Relaxed point defects in Hf2Sn (Pnma)

Each is one defect in a periodic cell, named by the atoms that it adds and removes. Nearby atoms may have rearranged, and its site needn't be the most stable one. Unless it was free, the lattice is the bulk crystal's, which may come from another functional.

One Hf vacancy (Hf31Sn16), relaxed in r2SCAN:
47
Lattice="-5.8951 0 9.1372 0 0 -18.2743 11.7902 -9.5787 -9.1372" pbc="T T T"
Hf 9.459 -8.381 -24.685
Sn 9.989 -8.381 -21.626
Hf 5.208 -5.988 -20.106
Sn 6.886 -8.381 -19.48
Hf 9.742 -8.381 -18.605
Hf 3.838 -3.592 -18.599
Sn 4.89 -5.999 -17.063
Hf 6.527 -8.381 -16.4
Hf 9.529 -8.381 -15.54
Hf 3.622 -3.576 -15.542
Sn 1.952 -5.963 -14.926
Hf 5.031 -6.037 -14.021
Hf -0.864 -1.147 -14.021
Hf 0.871 -3.557 -13.38
Sn 9.87 -8.381 -12.519
Sn 3.913 -3.59 -12.513
Hf 2.298 -6.034 -11.897
Hf 5.214 -5.922 -10.923
Hf -0.682 -1.262 -10.923
Sn 6.845 -8.381 -10.427
Sn 1.014 -3.624 -10.364
Hf 9.675 -8.381 -9.512
Hf 3.838 -3.592 -9.462
Hf 2.07 -6.006 -8.799
Hf -3.825 -1.178 -8.799
Sn 4.915 -5.991 -7.918
Sn -0.98 -1.193 -7.918
Hf 6.588 -8.381 -7.338
Hf 0.676 -3.603 -7.338
Hf 3.622 -3.608 -6.405
Sn 1.945 -6.029 -5.771
Sn -3.951 -1.155 -5.771
Hf 5.003 -5.993 -4.894
Hf -0.892 -1.191 -4.894
Hf 6.803 -8.381 -4.263
Hf 0.871 -3.627 -4.243
Sn 3.913 -3.594 -3.376
Hf 2.257 -6.022 -2.779
Hf -3.638 -1.162 -2.779
Hf -0.687 -1.196 -1.832
Sn 1.014 -3.56 -1.227
Hf 2.057 -5.982 0.294
Hf -3.838 -1.202 0.294
Sn -1.005 -1.185 1.212
Hf 0.676 -3.581 1.8
Sn -3.943 -1.221 3.348
Hf -3.597 -1.15 6.377
